Relaxed surfaces of Co3Se2SbTe3 (P21)

Miller indices refer to the conventional cell with roughly a = 9.2 Å, b = 6.2 Å, c = 6.4 Å, beta = 92.8°. A slab's termination, or an adsorbate's site, needn't be the most stable one. Unless it was free, the lattice is the bulk crystal's, which may come from another functional.

A (100) slab with Cl added as an adsorbate (ClCo6Sb2Se4Te6, net moment 2.7 μB), relaxed in RPBE with the first 10 atoms held:
19
Lattice="6.1924 0 0 0 6.4923 0 0 0 21.9141" pbc="T T F"
Se 5.276 2.649 5.941
Se 3.939 5.967 5.96
Co 6.041 0.462 6.646
Co 3.251 3.7 6.647
Sb 2.288 1.294 7.133
Te 0.835 4.547 7.056
Te 5.331 0.441 9.035
Te 3.961 3.687 9.038
Co 3.111 1.393 9.737
Co 0.015 4.641 9.677
Te 0.862 2.345 10.428
Te 2.233 5.594 10.369
Sb 5.419 4.744 12.247
Te 3.928 1.471 12.283
Co 2.974 5.544 12.731
Co 0.152 2.366 12.816
Se 2.283 3.36 13.436
Se 0.898 6.485 13.459
Cl 5.632 2.713 14.935
